Relaxed structures from a DFT study of interstitial H near the interface of amorphous Al2O3 on amorphous SiO2

They can include metastable forms and reference structures, such as a clean host or a free molecule. Learned potentials proposed many of the starting structures, and made any amorphous part.

A periodic cell (Al52HO148Si35, charge -1), relaxed in r2SCAN:
236
Lattice="11 0 0 0 11 0 0 0 24.3453" pbc="T T T"
O 10.096 4.075 0.013
Al 2.581 3.152 0.139
Al 5.255 1.108 0.2
Si 7.206 7.313 0.225
O 4.296 8.73 0.293
O 2.491 10.343 0.533
O 1.214 2.096 0.592
Si 9.004 5.064 0.572
O 3.996 2.259 0.692
Al 6.04 4.655 0.664
Al 1.046 0.304 0.785
Al 10.682 2.858 1.115
O 6.143 6.45 1.138
Al 9.911 7.681 1.196
O 8.157 8.21 1.244
O 7.732 4.335 1.341
O 9.566 1.604 1.353
O 2.78 4.332 1.464
O 1.994 7.986 1.529
Al 3.864 9.94 1.587
O 5.119 0.152 1.713
O 9.791 5.966 1.702
Al 2.619 6.202 1.7
O 5.449 4.06 2.2
Al 3.885 3.289 2.474
O 0.676 10.763 2.489
Al 8.493 1.201 2.594
O 10.553 8.448 2.574
O 0.06 3.689 2.652
O 7.491 10.776 2.674
Al 1.31 9.037 2.8
Al 7.441 9.059 2.767
Al 5.563 6.728 2.853
O 5.846 8.427 2.894
O 3.88 6.358 3.009
O 7.041 2.159 3.059
Al 7.106 3.979 3.117
Al 10.898 5.419 3.097
O 1.506 6.081 3.083
Al 5.85 0.837 3.196
O 3.093 9.768 3.158
O 4.365 1.929 3.614
O 6.495 5.618 3.929
Al 0.222 0.608 3.972
O 9.538 1.191 4.038
O 1.55 1.744 4.142
O 2.808 3.848 4.088
O 8.37 8.435 4.098
Al 0.955 3.405 4.196
O 8.547 3.872 4.191
O 9.883 6.266 4.224
Al 10.146 8 4.322
Al 2.861 5.691 4.433
O 0.932 8.55 4.496
O 5.541 10.784 4.636
H 0.653 4.889 4.67
Al 3.874 10.175 4.659
Al 3.189 2.132 4.971
Al 9.181 2.361 5.383
Al 9.031 5.178 5.374
O 0.175 10.748 5.538
O 10.851 2.985 5.569
O 4.269 5.55 5.605
O 3.535 8.718 5.601
O 3.034 0.385 5.661
Al 6.098 5.905 5.701
Al 7.826 8.173 5.789
Al 1.846 8.258 5.926
O 1.926 6.525 5.991
O 7.922 6.36 6.083
O 6.014 7.687 6.138
Al 6.483 0.028 6.172
O 9.78 8.275 6.188
O 7.908 9.974 6.155
O 6.674 1.72 6.375
Al 9.62 10.386 6.478
Al 1.567 0.059 6.595
O 3.367 2.922 6.613
O 8.636 3.685 6.563
O 10.334 5.484 6.636
O 9.395 1.172 6.768
O 6.001 4.529 6.931
Al 4.684 8.527 6.891
Al 10.653 3.825 7.107
Al 4.21 4.498 7.123
Al 7.092 3.172 7.192
O 5.543 10.025 7.238
O 1.669 9.413 7.347
Al 1.668 5.84 7.618
Al 9.764 6.875 7.564
O 1.219 1.33 7.741
O 1.323 4.129 7.661
Al 2.357 2.764 8.225
O 3.374 5.788 8.209
O 10.063 10.392 8.218
Al 10.444 1.211 8.355
O 0.41 6.895 8.411
O 8.717 8.04 8.533
O 3.984 8.724 8.536
O 10.085 2.972 8.569
O 8.681 5.588 8.749
O 4.138 3.568 8.917
O 7.226 3.221 8.993
Al 2.387 9.322 9.004
Al 5.664 9.588 8.986
Al 8.867 9.632 9.25
O 7.269 10.361 9.319
Al 8.877 3.943 9.41
Al 7.696 6.9 9.384
O 6.191 7.872 9.604
O 5.003 0.099 9.713
Al 5.682 3.581 9.83
O 1.853 2.663 9.953
Al 3.602 5.296 10.03
O 2.384 10.793 9.975
O 10.786 0.91 10.22
O 1.697 5.378 10.212
Al 0.635 6.798 10.173
O 5.524 5.243 10.331
O 1.834 8.148 10.279
Al 6.611 0.615 10.517
Al 1.514 1.17 10.823
O 8.235 1.192 10.936
O 9.687 4.104 10.945
O 9.409 9.802 10.876
O 5.828 2.375 11.136
O 7.723 6.647 11.12
O 3.938 6.811 11.065
O 10.276 7.166 11.135
Al 3.96 10.777 11.101
Si 9.578 0.348 11.235
Al 5.795 6.912 11.186
Al 1.458 3.894 11.299
Si 2.872 7.919 11.588
O 3.263 4.076 11.697
O 3.647 9.252 11.85
O 5.745 10.876 11.936
O 3.006 0.898 12.095
Si 9.012 7.01 12.105
O 0.865 2.299 12.215
O 7.512 3.958 12.292
Si 9.098 4.249 12.438
Si 6.355 2.931 12.625
O 0.841 4.879 12.648
O 10.086 0.569 12.757
O 1.952 7.318 12.751
O 5.978 7.707 12.763
O 9.207 5.725 13.067
O 8.551 8.221 13.067
Si 10.707 1.957 13.337
Si 3.632 3.98 13.29
O 5.239 3.833 13.371
Si 6.035 0.2 13.494
O 6.787 1.65 13.521
O 9.654 3.15 13.452
Si 1.582 5.944 13.569
Si 3.18 1.052 13.725
Si 7.068 8.374 13.743
O 3.054 2.637 14.021
O 3.008 5.268 14.06
O 6.859 9.973 14.087
O 4.599 0.437 14.193
O 2.088 0.182 14.525
O 0.636 6.439 14.766
O 0.09 1.707 14.879
O 7.107 7.712 15.22
Si 1.036 0.668 15.66
Si 10.966 6.575 16.21
O 0.25 10.433 16.298
O 9.783 5.488 16.447
O 10.331 8.048 16.471
O 1.813 1.441 16.823
Si 6.879 7.881 16.802
O 5.371 7.374 17.104
O 1.141 6.359 17.284
O 7.115 9.458 17.263
Si 10.679 9.357 17.357
O 7.758 6.759 17.573
O 8.203 1.216 17.666
O 1.735 3.857 17.727
Si 8.813 5.554 17.753
O 8.16 4.05 17.926
O 3.204 8.435 17.872
Si 7.955 10.612 18.107
Si 1.85 2.32 18.157
Si 4.245 7.237 18.223
O 9.426 9.969 18.155
Si 1.875 5.358 18.295
O 3.431 5.822 18.304
O 0.708 8.962 18.527
Si 8.002 2.575 18.616
O 3.267 2.069 18.901
O 9.718 6.073 18.995
Si 2.228 9.037 19.009
O 0.698 1.829 19.211
O 6.499 2.315 19.206
O 2.593 10.572 19.248
O 7.199 10.784 19.543
O 1.123 5.382 19.738
O 4.878 7.451 19.717
O 9.019 2.589 19.898
Si 3.275 0.839 19.959
Si 6.296 1 20.16
O 4.782 0.485 20.291
Si 10.666 5.869 20.295
O 2.483 8.141 20.333
Si 0.714 1.467 20.814
Si 3.87 7.6 20.99
O 10.811 0.199 21.215
O 2.292 1.242 21.203
O 9.796 4.836 21.174
Si 9.556 3.27 21.292
O 10.913 7.094 21.279
O 6.663 1.416 21.64
O 0.029 2.675 21.633
O 3.696 6.195 21.746
O 4.445 8.711 22.016
O 9.848 9.134 22.308
O 8.484 3.019 22.471
Si 0.007 8.024 22.598
Si 10.08 10.698 22.602
O 1.522 8.524 22.828
O 8.661 0.424 22.891
Si 7.652 1.681 22.872
O 2.651 4.104 23.053
Si 3.617 5.388 23.155
Si 5.208 9.198 23.344
O 5.318 10.775 23.41
O 6.572 8.298 23.487
O 5.098 4.871 23.604
O 10.979 10.828 23.901
O 8.161 6.128 23.964
O 10.587 7.38 24.017
O 6.741 1.971 24.181
Al 2.493 8.405 24.24
O 3.007 6.486 24.253

A periodic cell (Al52HO148Si35, charge +1), relaxed in r2SCAN:
236
Lattice="11 0 0 0 11 0 0 0 24.3453" pbc="T T T"
Al 2.386 8.371 0.04
Al 5.352 0.974 0.124
Al 2.495 2.879 0.134
O 2.869 6.314 0.192
Si 7.125 7.4 0.241
O 1.047 1.917 0.381
Si 8.901 5.136 0.406
O 4.191 8.671 0.363
O 4.07 2.133 0.507
Al 5.995 4.798 0.556
O 2.379 10.26 0.609
Al 0.876 0.176 0.761
Al 10.518 2.777 0.841
O 7.646 4.327 1.127
O 9.446 1.508 1.192
O 6.064 6.522 1.171
Al 9.854 7.743 1.216
O 8.092 8.286 1.252
Al 3.834 9.98 1.61
O 5.136 0.164 1.74
O 9.539 6.019 1.657
O 1.86 7.957 1.696
O 2.633 3.681 1.771
Al 2.384 6.276 1.923
O 5.43 4.09 2.058
Al 4.171 2.922 2.166
O 10.92 3.514 2.404
O 0.617 10.815 2.516
Al 8.5 1.237 2.568
O 10.52 8.481 2.609
Al 7.413 9.061 2.831
O 7.495 10.805 2.802
Al 5.426 6.745 2.901
Al 1.266 9.144 2.882
Al 7.107 4.075 2.958
Al 10.333 5.118 2.973
O 1.191 5.514 2.975
O 5.807 8.428 2.976
O 7.078 2.244 3.098
Al 1.519 3.647 3.199
O 3.682 6.399 3.18
O 3.071 9.821 3.19
Al 5.918 0.832 3.258
O 4.412 1.974 3.629
O 8.74 4.35 3.663
Al 0.316 0.833 3.913
O 1.644 1.963 3.914
O 6.363 5.584 3.926
O 9.599 1.341 3.975
O 8.393 8.356 4.1
Al 10.19 7.971 4.328
O 10.175 6.219 4.354
O 2.746 4.039 4.457
O 0.974 8.509 4.536
Al 3.861 10.231 4.698
O 5.539 10.805 4.685
Al 3.003 5.732 4.772
Al 3.164 2.303 4.988
Al 9.026 5.159 5.265
Al 9.413 2.379 5.391
O 10.87 3.356 5.389
O 0.231 10.871 5.463
O 2.992 0.494 5.606
O 3.551 8.752 5.649
Al 6.192 5.936 5.744
O 4.376 5.72 5.821
Al 7.885 8.2 5.809
O 7.996 6.361 6.011
Al 1.861 8.295 6.007
O 8.416 3.667 6.096
H 0.096 5.875 6.058
O 7.992 10.029 6.107
Al 6.506 0.014 6.213
O 1.909 6.534 6.176
O 6.11 7.717 6.176
O 9.838 8.27 6.208
Al 9.686 10.472 6.45
Al 1.587 0.136 6.589
O 6.608 1.659 6.57
O 9.517 1.271 6.747
O 3.552 2.926 6.684
O 10.405 5.514 6.668
Al 4.732 8.502 6.925
Al 0.047 3.823 7.033
O 6.095 4.576 6.98
Al 7.115 3.163 7.147
Al 4.34 4.538 7.25
O 5.609 9.985 7.263
O 1.671 9.504 7.368
O 1.254 1.478 7.674
O 1.591 4.223 7.669
Al 9.81 6.984 7.658
Al 1.88 5.917 8.02
O 10.108 10.494 8.191
Al 2.565 2.782 8.253
O 3.617 5.888 8.337
Al 10.512 1.315 8.359
O 10.144 3.136 8.383
O 0.44 6.964 8.48
O 8.741 8.15 8.542
O 3.991 8.769 8.546
O 8.757 5.721 8.684
O 7.371 3.324 8.944
O 4.269 3.608 8.966
Al 2.424 9.404 9.03
Al 5.701 9.634 9.013
Al 8.983 4.072 9.34
Al 8.922 9.739 9.255
O 7.313 10.417 9.336
Al 7.73 7 9.399
O 6.214 7.93 9.617
O 5.05 0.159 9.709
Al 5.843 3.655 9.834
O 1.931 2.732 9.925
O 2.418 10.889 9.96
Al 3.767 5.346 10.134
O 1.776 5.477 10.05
O 10.835 1.061 10.182
Al 0.671 6.897 10.274
O 1.896 8.216 10.311
O 5.642 5.302 10.383
Al 6.665 0.677 10.524
Al 1.581 1.258 10.835
O 8.296 1.267 10.914
O 9.771 4.203 10.881
O 9.521 9.906 10.855
O 5.918 2.428 11.11
O 7.781 6.742 11.126
O 4.007 6.87 11.131
Al 4.031 10.865 11.109
Si 9.649 0.454 11.219
Al 1.521 3.977 11.235
Al 5.866 6.991 11.231
O 10.298 7.301 11.171
Si 2.947 8.004 11.623
O 3.317 4.18 11.653
O 3.72 9.34 11.837
O 5.806 10.95 11.945
O 3.063 0.99 12.073
Si 9.044 7.108 12.148
O 0.943 2.422 12.188
O 7.594 4.005 12.234
Si 9.171 4.328 12.388
O 0.901 5.074 12.472
Si 6.434 2.991 12.609
O 10.194 0.669 12.722
O 2.008 7.439 12.788
O 6.018 7.788 12.787
O 9.257 5.788 13.047
O 8.572 8.29 13.13
Si 10.796 2.054 13.327
O 5.3 3.908 13.312
Si 3.694 4.051 13.262
O 9.751 3.25 13.408
Si 6.088 0.271 13.511
O 6.851 1.72 13.518
Si 1.621 6.027 13.536
Si 3.227 1.124 13.713
Si 7.082 8.437 13.807
O 3.107 2.715 13.985
O 3.035 5.326 14.009
O 6.889 10.041 14.127
O 4.644 0.524 14.186
O 2.117 0.232 14.453
O 0.636 6.395 14.734
O 0.173 1.79 14.862
O 7.048 7.734 15.257
Si 1.046 0.65 15.604
O 0.201 10.396 16.115
Si 10.964 6.522 16.186
O 9.783 5.436 16.43
O 10.336 8 16.408
O 1.82 1.296 16.839
Si 6.863 7.842 16.856
O 5.394 7.282 17.232
Si 10.674 9.348 17.234
O 1.135 6.277 17.258
O 7.075 9.419 17.306
O 8.148 1.185 17.608
O 7.796 6.73 17.568
O 1.701 3.736 17.666
Si 8.835 5.515 17.755
O 3.208 8.33 17.917
O 8.19 4.01 17.961
O 9.434 9.968 18.041
Si 1.862 2.216 18.146
Si 7.955 10.585 18.078
Si 1.857 5.236 18.239
O 3.413 5.686 18.253
Si 4.212 7.107 18.285
O 0.719 8.998 18.399
Si 8.004 2.516 18.598
O 3.295 2.002 18.872
O 9.753 6.051 18.986
Si 2.199 8.995 18.983
O 0.741 1.716 19.233
O 6.519 2.281 19.242
O 2.614 10.507 19.272
O 7.285 10.759 19.558
O 1.122 5.231 19.695
O 4.705 7.25 19.843
Si 3.327 0.778 19.937
O 9.048 2.417 19.863
O 4.83 0.389 20.236
Si 6.332 0.94 20.157
Si 10.679 5.721 20.273
O 2.316 8.101 20.334
Si 0.798 1.373 20.835
Si 3.642 7.5 21.048
O 9.746 4.684 21.082
O 2.386 1.215 21.211
Si 9.575 3.117 21.239
O 10.993 0.065 21.316
O 10.993 6.824 21.378
O 0.056 2.568 21.627
O 6.626 1.318 21.674
O 3.34 6.171 21.908
O 4.281 8.593 22.057
O 9.894 8.945 22.155
O 8.545 2.845 22.456
Si 0.005 7.848 22.608
Si 10.105 10.485 22.558
O 8.691 0.233 22.745
Si 7.714 1.507 22.832
O 1.51 8.347 22.925
O 2.474 4.041 23.248
Si 3.412 5.339 23.284
Si 5.042 9.122 23.342
O 5.106 10.695 23.371
O 6.466 8.353 23.507
O 4.946 4.889 23.584
O 8.002 6.213 23.878
O 10.814 10.464 23.998
O 10.497 7.308 24.053
O 6.88 1.712 24.202
O 10.02 4.157 24.233

A periodic cell (Al52HO148Si35, charge +1), relaxed in r2SCAN:
236
Lattice="11 0 0 0 11 0 0 0 24.3453" pbc="T T T"
Al 2.398 8.378 0.041
Al 5.359 0.996 0.129
Al 2.5 2.891 0.126
O 2.882 6.324 0.195
Si 7.125 7.421 0.238
O 1.048 1.929 0.363
Si 8.924 5.182 0.419
O 4.202 8.681 0.363
O 4.069 2.145 0.509
Al 6.022 4.808 0.562
O 2.394 10.266 0.614
Al 0.895 0.189 0.755
Al 10.516 2.788 0.821
O 9.434 1.529 1.173
O 7.68 4.368 1.155
O 6.072 6.538 1.171
Al 9.859 7.801 1.206
O 8.089 8.32 1.242
Al 3.862 9.993 1.61
O 5.15 0.192 1.747
O 9.562 6.075 1.674
O 1.844 7.959 1.69
O 2.631 3.691 1.767
Al 2.379 6.281 1.918
O 5.452 4.093 2.052
Al 4.178 2.944 2.165
O 10.915 3.503 2.4
O 0.646 10.847 2.511
Al 8.507 1.261 2.563
O 10.511 8.549 2.605
Al 7.398 9.088 2.822
O 7.5 10.832 2.804
Al 10.333 5.104 2.944
Al 5.421 6.764 2.896
Al 1.295 9.175 2.868
Al 7.133 4.127 2.99
O 1.168 5.512 2.956
O 5.792 8.453 2.958
O 7.11 2.287 3.128
Al 1.521 3.647 3.194
O 3.675 6.412 3.173
O 3.087 9.827 3.183
Al 5.928 0.868 3.273
O 4.416 1.995 3.63
O 8.77 4.514 3.686
Al 0.318 0.84 3.919
O 6.339 5.596 3.918
O 9.608 1.351 3.964
O 1.626 1.991 3.951
O 8.378 8.336 4.072
Al 10.172 8.12 4.327
O 2.756 4.056 4.437
O 10.338 6.281 4.414
O 0.982 8.527 4.515
Al 3.873 10.235 4.699
O 5.545 10.817 4.678
Al 3.048 5.737 4.777
H 0.173 6.186 4.915
Al 3.167 2.316 4.998
Al 9.388 2.332 5.416
O 10.762 3.427 5.381
Al 9.104 5.078 5.402
O 0.232 10.864 5.45
O 2.993 0.496 5.595
O 3.565 8.745 5.632
Al 6.218 5.919 5.746
O 4.399 5.722 5.83
Al 7.879 8.19 5.806
O 8.016 6.353 5.948
O 8.295 3.579 6.017
Al 1.874 8.302 5.987
O 1.921 6.539 6.1
O 7.972 10.023 6.084
O 6.12 7.696 6.186
O 9.832 8.344 6.166
Al 6.489 10.998 6.229
Al 9.684 10.412 6.458
Al 1.587 0.131 6.582
O 6.524 1.628 6.636
O 9.507 1.221 6.745
O 3.538 2.942 6.682
O 10.277 5.47 6.743
Al 4.727 8.469 6.927
Al 10.985 3.911 7.041
O 6.092 4.584 7.01
Al 7.065 3.133 7.168
Al 4.332 4.547 7.269
O 1.673 9.496 7.349
O 5.593 9.954 7.256
O 1.252 1.457 7.673
O 1.561 4.215 7.657
Al 9.796 6.893 7.663
Al 1.833 5.921 7.923
Al 2.53 2.786 8.248
O 10.11 10.463 8.195
O 3.56 5.892 8.319
Al 10.508 1.299 8.353
O 10.109 3.104 8.366
O 0.441 6.971 8.462
O 8.723 8.116 8.501
O 3.973 8.747 8.538
O 8.688 5.692 8.746
O 7.342 3.291 8.957
O 4.243 3.619 8.966
Al 2.411 9.391 9.025
Al 5.688 9.619 9.009
Al 8.912 9.704 9.241
O 7.306 10.398 9.318
Al 8.96 4.038 9.351
Al 7.705 6.995 9.412
O 6.193 7.927 9.624
O 5.039 0.139 9.704
Al 5.817 3.654 9.843
O 1.909 2.723 9.923
O 2.411 10.876 9.956
Al 3.72 5.347 10.129
O 1.747 5.46 10.083
O 10.825 1.034 10.178
Al 0.663 6.888 10.255
O 1.876 8.216 10.31
O 5.609 5.304 10.382
Al 6.656 0.663 10.51
Al 1.57 1.245 10.829
O 9.5 9.878 10.846
O 8.285 1.246 10.905
O 9.783 4.164 10.881
O 5.895 2.415 11.108
O 7.754 6.751 11.141
O 3.983 6.87 11.13
Al 4.02 10.85 11.109
Si 9.635 0.427 11.21
Al 1.495 3.965 11.244
Al 5.841 6.985 11.24
O 10.282 7.269 11.155
Si 2.92 7.998 11.626
O 3.3 4.168 11.655
O 3.692 9.334 11.853
O 5.801 10.934 11.936
O 3.059 0.984 12.067
Si 9.033 7.091 12.145
O 0.926 2.393 12.188
O 7.586 3.989 12.205
Si 9.167 4.303 12.38
O 0.885 5.022 12.522
Si 6.424 2.982 12.599
O 10.175 0.641 12.716
O 1.976 7.415 12.777
O 6.001 7.786 12.797
O 9.247 5.766 13.039
O 8.571 8.27 13.138
Si 10.775 2.027 13.321
O 5.296 3.904 13.305
Si 3.687 4.045 13.259
O 9.724 3.219 13.406
Si 6.085 0.262 13.501
O 6.845 1.712 13.509
Si 1.612 6.008 13.547
Si 3.224 1.119 13.706
Si 7.078 8.431 13.806
O 3.104 2.709 13.986
O 3.039 5.325 14.013
O 6.891 10.037 14.121
O 4.641 0.515 14.178
O 2.117 0.227 14.454
O 0.643 6.398 14.751
O 0.154 1.768 14.858
O 7.046 7.738 15.262
Si 1.044 0.645 15.601
O 0.21 10.387 16.125
Si 10.966 6.523 16.198
O 9.783 5.438 16.441
O 10.333 7.998 16.427
O 1.813 1.301 16.835
Si 6.861 7.847 16.859
O 5.391 7.287 17.234
Si 10.674 9.349 17.245
O 1.134 6.281 17.276
O 7.074 9.424 17.315
O 8.149 1.191 17.619
O 7.792 6.735 17.576
O 1.706 3.739 17.678
Si 8.833 5.523 17.762
O 3.202 8.332 17.92
O 8.191 4.017 17.973
O 9.434 9.976 18.048
Si 1.864 2.215 18.145
Si 7.954 10.59 18.085
Si 1.857 5.238 18.253
O 3.413 5.692 18.274
Si 4.211 7.114 18.289
O 0.715 9.007 18.417
Si 8.006 2.523 18.605
O 3.298 1.997 18.87
O 9.75 6.062 18.994
Si 2.198 8.997 18.989
O 0.745 1.712 19.236
O 6.521 2.29 19.252
O 2.625 10.504 19.288
O 7.285 10.767 19.566
O 1.117 5.228 19.707
O 4.713 7.269 19.844
Si 3.333 0.782 19.943
O 9.049 2.425 19.874
Si 6.338 0.951 20.167
O 4.835 0.404 20.259
Si 10.675 5.729 20.278
O 2.316 8.099 20.339
Si 0.805 1.39 20.84
Si 3.651 7.515 21.048
O 9.735 4.699 21.091
O 2.393 1.225 21.217
Si 9.585 3.13 21.243
O 10.992 0.095 21.346
O 10.995 6.832 21.383
O 0.075 2.6 21.62
O 6.644 1.335 21.681
O 3.366 6.188 21.916
O 4.276 8.621 22.054
O 9.902 8.96 22.154
O 8.578 2.844 22.479
Si 0.011 7.86 22.606
Si 10.105 10.495 22.576
O 8.685 0.23 22.776
Si 7.725 1.519 22.845
O 1.515 8.355 22.93
O 2.491 4.057 23.245
Si 3.434 5.351 23.288
Si 5.047 9.139 23.338
O 5.117 10.71 23.382
O 6.467 8.362 23.493
O 4.966 4.9 23.594
O 8.012 6.237 23.883
O 10.814 10.459 24.02
O 10.493 7.324 24.052
O 6.88 1.744 24.208
O 10.042 4.201 24.25

A periodic cell (Al52HO148Si35, charge +1), relaxed in r2SCAN:
236
Lattice="11 0 0 0 11 0 0 0 24.3453" pbc="T T T"
Al 2.359 8.432 0.015
Al 5.323 1.06 0.101
Al 2.439 2.925 0.108
O 2.859 6.354 0.204
Si 7.075 7.427 0.246
O 0.978 1.979 0.341
O 4.159 8.742 0.343
O 4.01 2.179 0.503
Si 8.86 5.175 0.48
Al 5.977 4.821 0.621
O 2.337 10.328 0.569
Al 0.826 0.242 0.723
Al 10.454 2.833 0.832
O 9.396 1.554 1.192
O 6.011 6.566 1.183
Al 9.815 7.76 1.219
O 8.057 8.322 1.231
O 7.625 4.383 1.26
Al 3.806 10.072 1.562
O 5.123 0.236 1.711
O 2.543 3.704 1.748
O 9.489 6.047 1.743
O 1.823 8.027 1.665
Al 2.332 6.351 1.92
O 5.371 4.119 2.102
Al 4.088 2.976 2.173
O 10.823 3.593 2.392
O 10.482 8.6 2.549
O 0.598 10.917 2.486
Al 8.472 1.324 2.591
Al 7.383 9.144 2.78
Al 1.247 9.241 2.823
O 7.477 10.884 2.792
Al 5.386 6.835 2.896
O 5.778 8.516 2.938
O 1.137 5.583 2.971
O 7.029 2.304 3.104
Al 7.051 4.131 3.069
Al 10.286 5.158 3.1
O 3.037 9.937 3.138
Al 5.884 0.902 3.234
Al 1.44 3.734 3.177
O 3.643 6.494 3.168
O 4.32 1.996 3.62
Al 0.262 0.885 3.902
O 6.302 5.657 3.918
O 9.589 1.489 3.985
O 1.515 2.086 3.995
O 8.644 4.272 3.999
O 8.361 8.455 4.056
O 2.768 4.106 4.348
O 10.069 6.37 4.348
Al 10.171 8.098 4.26
O 0.969 8.572 4.451
Al 3.82 10.365 4.641
Al 3.004 5.784 4.734
O 5.508 10.886 4.66
Al 3.062 2.392 4.977
O 10.8 3.855 5.112
Al 9.423 2.64 5.355
O 0.249 10.894 5.407
Al 9.159 5.352 5.484
O 2.972 0.6 5.603
O 3.52 8.87 5.567
Al 6.134 5.975 5.741
Al 7.756 8.27 5.712
H 0.46 3.959 5.817
O 4.337 5.74 5.847
Al 1.865 8.355 5.909
O 7.884 6.46 5.997
O 1.89 6.587 6.032
O 6.006 7.805 6.046
O 9.891 8.546 6.109
O 7.942 10.091 6.072
Al 6.495 0.119 6.164
O 6.774 1.791 6.352
Al 9.651 10.576 6.352
Al 1.571 0.174 6.572
O 9.648 1.389 6.621
O 8.699 3.833 6.565
O 3.179 3.13 6.682
Al 4.697 8.631 6.832
O 10.174 5.83 6.922
O 6.046 4.553 6.979
Al 7.148 3.2 7.247
O 5.582 10.091 7.223
Al 4.238 4.538 7.275
O 1.678 9.53 7.325
Al 10.133 7.457 7.487
O 1.191 1.419 7.73
Al 1.603 5.873 7.694
O 0.893 4.241 7.788
Al 9.966 4.394 7.958
O 9.97 10.489 8.131
Al 2.143 2.925 8.233
Al 10.471 1.27 8.349
O 3.266 5.749 8.291
O 0.601 7.187 8.457
O 4.017 8.742 8.489
O 8.865 7.956 8.604
O 9.8 2.834 8.783
O 4.09 3.577 8.934
O 7.08 3.003 9.021
Al 2.447 9.402 8.998
Al 5.726 9.574 8.959
O 8.693 5.123 9.091
Al 8.859 9.639 9.224
O 7.308 10.411 9.241
Al 7.849 6.694 9.378
O 6.331 7.826 9.49
O 5.061 0.108 9.663
Al 5.596 3.585 9.816
O 1.746 2.77 9.975
O 2.474 10.879 9.953
Al 8.664 3.328 10.063
Al 3.547 5.319 10.133
O 10.907 0.865 10.216
O 5.543 5.26 10.306
O 1.619 5.476 10.274
Al 0.706 6.973 10.265
O 1.904 8.298 10.345
Al 6.658 0.717 10.379
O 8.379 1.413 10.683
Al 1.613 1.236 10.854
O 9.335 9.897 10.856
O 3.987 6.895 11.033
O 5.853 2.4 11.121
O 10.15 3.941 11.105
O 7.764 6.65 11.13
Al 5.853 6.954 11.114
Al 4.058 10.842 11.08
Si 9.639 0.425 11.175
O 10.285 7.223 11.167
Al 1.225 3.958 11.309
O 3.28 4.166 11.634
Si 2.965 8.015 11.627
O 7.853 3.788 11.889
O 3.745 9.347 11.889
O 5.936 10.95 11.855
O 3.145 1.023 12.031
Si 9.018 7.036 12.134
O 0.916 2.243 12.319
Si 6.519 3.007 12.508
Si 9.398 4.251 12.518
O 9.952 0.658 12.731
O 2.004 7.359 12.73
O 6.014 7.799 12.672
O 0.891 4.898 12.777
O 9.219 5.725 13.078
O 8.569 8.214 13.122
O 5.462 4.04 13.164
Si 3.808 4.101 13.183
Si 6.188 0.284 13.422
O 6.943 1.755 13.439
Si 10.73 1.915 13.417
O 9.736 3.172 13.631
Si 1.707 5.992 13.605
Si 3.333 1.168 13.667
Si 7.057 8.423 13.733
O 3.311 2.757 13.957
O 3.19 5.372 13.983
O 4.749 0.531 14.1
O 6.957 10.039 14.05
O 2.235 0.285 14.435
O 0.793 6.471 14.821
O 0.091 1.539 14.924
O 6.945 7.735 15.191
Si 1.168 0.57 15.625
Si 0.03 6.519 16.229
O 0.486 10.241 16.182
O 9.857 5.41 16.411
O 10.345 7.971 16.455
O 1.903 1.341 16.806
Si 6.862 7.833 16.801
O 1.163 6.28 17.338
O 5.408 7.285 17.256
Si 10.734 9.308 17.27
O 7.125 9.403 17.252
O 8.141 1.195 17.541
O 7.823 6.71 17.456
O 1.705 3.735 17.721
Si 8.859 5.503 17.702
O 8.192 4.008 17.897
O 3.18 8.28 17.921
O 9.484 10.041 17.953
Si 7.979 10.595 18.013
Si 1.88 2.203 18.152
Si 1.879 5.227 18.306
O 3.442 5.664 18.323
Si 4.226 7.098 18.306
Si 8.001 2.518 18.54
O 0.675 8.927 18.514
O 3.296 1.993 18.909
O 9.744 6.038 18.96
Si 2.191 8.954 19
O 0.744 1.634 19.188
O 6.513 2.275 19.179
O 2.633 10.473 19.217
O 7.301 10.764 19.493
O 1.117 5.23 19.745
O 9.047 2.423 19.804
Si 3.327 0.732 19.928
O 4.736 7.286 19.855
Si 6.336 0.936 20.1
O 4.84 0.359 20.21
Si 10.653 5.725 20.267
O 2.33 8.089 20.362
Si 0.775 1.328 20.8
O 9.716 4.681 21.061
Si 3.675 7.527 21.061
O 2.355 1.118 21.198
Si 9.589 3.107 21.185
O 10.893 0.078 21.31
O 10.936 6.839 21.37
O 0.089 2.587 21.539
O 6.633 1.343 21.609
O 3.404 6.211 21.94
O 4.262 8.671 22.045
O 9.83 8.937 22.184
O 8.602 2.792 22.421
Si 10.946 7.837 22.619
Si 10.029 10.483 22.564
O 8.596 0.189 22.781
Si 7.688 1.518 22.797
O 1.446 8.355 22.929
O 2.455 4.095 23.23
Si 3.419 5.372 23.312
Si 5.03 9.183 23.332
O 5.112 10.754 23.367
O 6.431 8.374 23.497
O 4.936 4.89 23.638
O 7.94 6.21 23.926
O 10.767 10.491 23.989
O 6.832 1.817 24.14
O 10.441 7.273 24.061
O 9.939 4.204 24.231
